Relaxed surfaces of Nd6Mg3GeSe14 (P3)

Miller indices refer to the conventional cell with roughly a = 10.4 Å, c = 6.3 Å. A slab's termination, or an adsorbate's site, needn't be the most stable one. Unless it was free, the lattice is the bulk crystal's, which may come from another functional.

A (01-11) slab (2 Ge, 6 Mg, 12 Nd and 28 Se atoms), relaxed in r2SCAN with the first 17 atoms held:
48
Lattice="10.4175 0 0 5.2088 11.1485 0 0 0 26.4477" pbc="T T F"
Se 10.418 8.534 11.795
Se 13.627 11.111 11.821
Se 7.02 10.848 12.013
Nd 10.707 5.662 12.207
Mg 10.418 1.729 12.66
Ge 5.209 5.736 13.06
Se 6.934 7.351 13.087
Se 8.613 3.649 13.233
Se 4.991 1.334 13.309
Se 13.646 6.993 13.346
Se 1.956 3.437 13.388
Nd 4.842 9.501 13.759
Mg 10.418 9.989 13.8
Nd 7.286 1.679 15.099
Se 5.464 4.574 15.102
Se 10.266 0.908 15.223
Se 12.523 9.837 15.23
Ge 5.256 1.929 7.371
Se 6.92 3.777 7.769
Se 3.255 3.224 8.11
Se 9.89 8.771 8.05
Mg 10.295 6.372 8.534
Nd 4.813 5.524 8.675
Se 5.064 8.623 9.157
Se 5.618 0.817 9.656
Se 12.476 6.228 9.738
Nd 12.262 9.21 9.786
Se 10.639 2.4 9.979
Se 8.502 5.706 10.135
Mg 5.201 10.998 10.183
Nd 7.949 8.518 10.264
Nd 7.738 2.762 10.492
Nd 3.183 2.162 10.942
Se 5.224 4.307 11.196
Se 10.535 6.419 15.163
Mg 10.391 3.632 15.335
Se 8.366 9.641 15.445
Nd 2.979 1.494 15.465
Nd 7.559 6.595 15.917
Nd 3.009 6.265 16.139
Se 5.172 8.098 16.562
Se 8.354 3.915 17.048
Se 5.27 1.289 17.241
Se 1.976 3.701 17.215
Nd 10.567 9.609 17.236
Mg 10.411 5.199 17.801
Se 11.993 7.455 18.705
Se 9.579 7.342 18.935

A (0001) slab (2 Ge, 6 Mg, 12 Nd and 28 Se atoms), relaxed in r2SCAN with the first 18 atoms held:
48
Lattice="10.4175 0 0 -5.2088 9.0218 0 0 0 29.239" pbc="T T F"
Se 1.956 0.954 13.224
Se 8.613 1.216 13.224
Se 5.057 6.851 13.224
Nd 0.289 3.448 13.576
Nd -2.367 7.047 13.576
Nd 2.078 7.548 13.576
Ge 5.209 3.007 14.309
Mg 0 0 14.931
Se 0 6.015 14.93
Se 5.464 0.868 15.279
Se 3.228 3.856 15.279
Se 6.934 4.298 15.279
Se 0.188 2.2 16.465
Se -3.397 7.759 16.465
Se 3.21 8.084 16.465
Nd 3.109 1.372 17.087
Nd 7.675 2.007 17.087
Nd 4.842 5.643 17.087
Ge 5.209 3.007 8.103
Se 5.421 0.803 8.622
Se 3.194 3.926 8.622
Se 7.012 4.293 8.622
Mg 0 0 8.779
Se 0.172 2.22 9.87
Se -3.372 7.763 9.87
Se 3.201 8.061 9.87
Nd 3.054 1.409 10.567
Nd 7.67 1.941 10.567
Nd 4.902 5.672 10.567
Mg 0 6.015 10.841
Mg 0 0 11.705
Se -1.905 4.695 11.783
Se 2.095 5.024 11.783
Se -0.19 8.324 11.783
Se 5.209 3.007 11.891
Mg 0 6.015 17.403
Se 5.209 3.007 18.324
Se -1.984 4.736 18.384
Se 2.1 4.936 18.384
Se -0.115 8.372 18.384
Mg 0 0 18.52
Se 1.999 1.068 19.795
Se 8.493 1.197 19.795
Se 5.134 6.756 19.795
Nd 0.115 3.458 19.869
Nd -2.271 7.194 19.869
Nd 2.157 7.392 19.869
Se 0 6.015 21.378

A (20-21) slab (3 Ge, 9 Mg, 18 Nd and 42 Se atoms), relaxed in r2SCAN with the first 24 atoms held:
72
Lattice="10.4175 0 0 -5.2088 15.9052 0 0 0 25.9841" pbc="T T F"
Se 5.209 0.971 11.475
Se 4.954 4.937 11.608
Se 0.151 10.361 11.655
Se 5.209 12.24 11.934
Nd -2.842 10.54 12.016
Se 5.427 8.458 12.128
Nd 3.131 10.256 12.429
Mg 0 7.818 12.54
Se 1.888 0.015 12.84
Nd -0.289 2.07 12.768
Ge 5.209 2.924 12.82
Nd 0.367 14.228 12.852
Nd 7.308 6.139 13.049
Se 3.103 15.706 13.151
Mg 5.209 14.28 13.339
Se -0.188 5.157 13.378
Nd 2.743 5.779 13.572
Se 7.189 3.241 14.07
Se -1.956 8.588 14.228
Se -1.811 12.515 14.241
Se 3.483 2.991 14.434
Se 1.804 8.439 14.445
Mg 0 10.536 14.411
Se 1.999 12.33 14.509
Se 0.006 11.487 7.518
Se 0.047 4.825 7.841
Se -0.436 15.384 7.948
Se 5.289 6.78 7.956
Se 5.557 2.994 8.128
Nd 7.539 5.077 8.584
Mg -0.019 2.502 8.903
Se 5.047 15.796 8.884
Nd 3.455 4.873 8.995
Ge -0.062 13.275 8.977
Se -3.448 10.63 9.08
Nd 0.417 9.158 9.208
Nd 4.836 12.535 9.228
Se 3.149 10.221 9.347
Nd 7.117 0.706 9.361
Mg 5.302 8.742 9.565
Nd 2.669 0.193 10.086
Se 1.969 13.716 10.211
Se -1.782 7.19 10.429
Se 8.416 3.098 10.528
Se 1.831 2.977 10.638
Mg 0.053 5.201 10.612
Se 2.008 6.973 10.686
Se -1.71 13.352 10.727
Se 5.085 10.382 15.201
Se 5.195 6.412 15.258
Se 0.142 15.674 15.289
Se 0.009 1.74 15.625
Se 5.442 13.886 15.933
Nd 2.456 0.104 15.959
Nd 3.044 15.662 16.146
Se 1.768 5.58 16.5
Nd -0.415 7.549 16.506
Mg 0.081 13.238 16.491
Nd 5.62 3.574 16.637
Mg -0.139 4.017 16.59
Ge 5.267 8.456 16.622
Nd -3.004 11.657 16.698
Se 8.186 5.338 16.826
Nd 2.824 11.204 17.024
Se -0.078 10.537 17.089
Se 7.301 8.869 17.753
Se 3.506 1.959 17.906
Se 7.306 1.696 18.018
Se -1.871 14.003 18.002
Mg 5.274 0.095 18.141
Se 2.026 13.736 18.144
Se 3.532 8.648 18.161

A (10-11) slab (2 Ge, 6 Mg, 12 Nd and 28 Se atoms), relaxed in r2SCAN with the first 14 atoms held:
48
Lattice="10.4175 0 0 -5.2088 11.1485 0 0 0 26.5739" pbc="T T F"
Se 3.253 9.193 12.002
Se 0 6.777 12.168
Se -3.405 8.981 12.156
Nd 0.367 3.821 12.583
Mg 5.209 10.969 12.824
Mg 5.209 3.708 13.06
Se 7.096 5.421 13.136
Se 8.606 1.743 13.323
Se 3.103 5.115 13.358
Se 1.999 1.48 13.514
Se -0.255 10.471 13.615
Nd 4.92 7.382 13.753
Ge 0 8.17 14.087
Se 5.427 2.47 15.279
Mg 5.318 0.205 7.844
Se 7.077 1.939 7.809
Se 3.133 1.333 8.066
Se -0.38 6.69 8.45
Ge -0.056 4.278 8.651
Nd 4.826 3.505 8.751
Se 5.068 6.651 9.38
Se 0.441 9.82 9.775
Se 0.223 0.443 10.049
Se 2.008 4.257 10.046
Nd 2.015 7.23 10.177
Mg 5.21 9.074 10.318
Se -1.738 3.799 10.375
Nd 7.766 0.79 10.569
Nd -2.523 6.589 10.617
Nd 3.102 0.252 10.933
Se 5.246 2.187 11.152
Se 2.031 8.009 15.293
Se 5.115 10.053 15.333
Se 0.111 4.479 15.374
Se -1.913 7.694 15.423
Mg -0.01 1.638 15.567
Nd 2.01 11.144 15.624
Nd -2.278 10.77 15.786
Nd 7.574 4.459 16.039
Nd 3.064 4.167 16.168
Se 5.207 6.153 16.387
Se 8.517 1.915 17.343
Se 1.887 1.745 17.42
Nd 0.14 7.325 17.539
Se -0.014 10.257 17.564
Mg 0.049 3.642 18.062
Se 1.992 5.398 18.59
Se -1.775 5.477 18.591

A (02-21) slab (3 Ge, 9 Mg, 18 Nd and 42 Se atoms), relaxed in r2SCAN with the first 29 atoms held:
72
Lattice="10.4175 0 0 5.2088 15.9052 0 0 0 27.8984" pbc="T T F"
Se 5.397 12.77 11.66
Se 10.673 11.038 12.085
Se 10.418 14.894 12.143
Nd 12.884 13.173 12.172
Mg 5.209 10.259 12.602
Nd 0.289 0.588 12.708
Nd 8.318 12.813 12.695
Mg 10.418 5.198 12.768
Nd 4.842 4.724 12.893
Se 6.934 2.473 12.975
Nd 12.495 8.307 13.047
Se 3.228 2.222 13.339
Se 5.057 7.622 13.421
Ge 5.209 0.942 13.488
Nd 8.051 8.023 13.46
Se 2.106 5.531 14.167
Se 13.627 10.99 14.244
Se 13.822 14.937 14.347
Mg 5.209 12.936 14.445
Se 8.53 5.317 14.478
Se 7.02 10.806 14.512
Se 7.164 14.788 14.563
Se 10.418 8.552 15.078
Se 10.199 12.779 15.19
Se 10.605 2.259 15.375
Se 5.464 0.527 15.8
Nd 7.675 2.662 15.887
Se 5.209 4.382 15.858
Mg 5.209 15.653 16.317
Se 9.739 1.953 7.705
Se 4.981 7.15 7.856
Se 10.589 5.61 8.019
Se 10.432 9.579 8.243
Se 5.075 2.272 8.709
Nd 12.59 7.511 8.9
Mg 5.053 4.87 8.956
Mg 15.447 15.813 9.03
Nd 1.59 3.126 9.139
Nd 8.591 7.418 9.15
Se 12.074 13.059 9.217
Nd 10.018 15.265 9.395
Se 8.449 12.777 9.583
Ge 10.407 11.452 9.736
Nd 7.868 2.579 9.876
Se 2.038 0.26 10.143
Mg 5.274 7.759 10.376
Se 3.07 5.262 10.576
Se 6.949 5.359 10.671
Se 3.345 9.451 10.687
Se 13.603 15.77 10.706
Se 7.213 9.318 10.903
Se 10.296 3.133 11.388
Se 10.319 7.343 11.413
Ge 5.081 6.734 16.081
Nd 2.923 2.322 16.356
Nd 10.674 5.742 16.461
Nd 4.858 10.175 16.509
Mg 10.34 10.623 16.479
Se 6.933 7.95 16.63
Nd 12.505 13.939 16.845
Se 3.198 7.732 16.928
Nd 8.135 13.68 17.13
Se 5.099 12.994 17.152
Se 8.449 0.517 17.895
Se 8.647 4.317 18.019
Se 12.515 11.05 17.991
Se 1.891 0.298 18.146
Mg 10.382 2.415 18.203
Se 1.951 4.165 18.214
Se 8.439 10.928 18.315
Se 10.43 14.298 18.951
Nd 10.578 11.751 19.783

A (2-1-11) slab (3 Ge, 9 Mg, 18 Nd and 42 Se atoms), relaxed in r2SCAN with the first 26 atoms held:
72
Lattice="12.3053 0 0 -0.9237 12.2706 0 0 0 28.4319" pbc="T T F"
Se 11.266 0.736 11.995
Se 0.559 8.199 12.366
Se 0.887 4.148 12.518
Nd 7.103 4.707 12.895
Nd 5.008 0.328 13.083
Se 4.298 6.012 13.09
Ge 10.888 7.316 13.313
Nd -0.249 10.98 13.399
Se 3.611 9.733 13.477
Mg 3.323 3.583 13.7
Se 6.808 11.762 13.699
Se 9.727 9.211 14.116
Se 2.286 1.062 14.168
Se 9.434 3.299 14.428
Nd 6.332 8.994 14.482
Se 5.673 2.881 14.801
Nd 2.149 7.285 14.755
Nd -0.049 2.851 15.081
Mg 9.05 0.913 15.241
Se 11.62 6.207 15.267
Se 7.556 6.357 15.302
Se 11.401 0.057 15.735
Mg 5.053 5.447 15.723
Se 0.806 9.713 15.913
Se 2.447 4.495 16.072
Se 4.045 11.957 16.443
Se 5.89 2.541 7.518
Se 9.24 4.656 8.163
Nd 3.921 1.095 9.043
Se 1.011 2.088 8.984
Ge 7.277 3.632 9.043
Se 0.184 5.893 9.175
Se 3.312 7.973 9.318
Se 10.08 9.895 9.304
Nd 8.609 7.23 9.588
Nd 0.569 8.629 9.56
Mg -0.904 12.112 9.792
Se 6.187 5.527 10
Se 5.059 11.754 10.26
Nd 11.068 3.616 10.437
Nd 2.829 5.411 10.577
Se 1.38 11.327 10.681
Se 8.252 2.443 10.89
Mg 4.458 9.362 11.088
Nd 7.851 11.484 11.118
Se 4.163 2.722 11.245
Se 6.969 8.697 11.453
Mg 1.612 1.741 11.677
Se 9.676 5.893 11.806
Se 4.423 7.903 16.454
Se 7.778 9.744 16.976
Nd 8.619 4.192 17.153
Nd 10.665 8.482 17.155
Ge 2.081 11.103 17.511
Se 7.975 1.334 17.573
Nd 4.094 2.545 17.605
Se 11.292 3.155 17.874
Mg 6.984 7.304 17.895
Se 0.923 7.086 18.079
Se 1.819 0.756 18.16
Se 5.867 4.834 18.157
Nd 10.624 0.264 18.585
Mg 0.864 4.65 18.575
Nd 5.747 10.893 18.727
Se 9.279 6.545 18.796
Nd 3.648 6.859 19.074
Se 2.955 9.967 19.37
Se 10.941 10.072 19.429
Se 2.899 4.063 19.849
Mg 8.566 9.211 19.987
Se 6.041 8.262 20.111
Se 7.776 11.601 20.577
